Relaxed crystal structures

LuIrGe (Pnma), relaxed in PBE:
{"group": "Pnma", "cell": {"a": 6.732, "b": 4.248, "c": 7.611}, "sites": [["Lu", "4c", 0.0102, 0.25, 0.1904], ["Ir", "4c", 0.162, 0.25, 0.5627], ["Ge", "4c", 0.2877, 0.25, 0.8851]]}

HfOsGe (Pnma), relaxed in PBE:
{"group": "Pnma", "cell": {"a": 6.377, "b": 4.146, "c": 7.633}, "sites": [["Hf", "4c", 0.0206, 0.25, 0.1812], ["Os", "4c", 0.1683, 0.25, 0.5527], ["Ge", "4c", 0.2826, 0.25, 0.8719]]}

TaReGe (Pnma), relaxed in PBE:
{"group": "Pnma", "cell": {"a": 6.117, "b": 4.071, "c": 7.842}, "sites": [["Ta", "4c", 0.0434, 0.25, 0.1649], ["Re", "4c", 0.1828, 0.25, 0.5476], ["Ge", "4c", 0.2805, 0.25, 0.8592]]}

Ta2Ge (Pnma), relaxed in PBE:
{"group": "Pnma", "cell": {"a": 6.853, "b": 3.534, "c": 8.496}, "sites": [["Ta", "4c", 0.044, 0.25, 0.1686], ["Ta", "4c", 0.1395, 0.25, 0.5631], ["Ge", "4c", 0.2498, 0.25, 0.858]]}
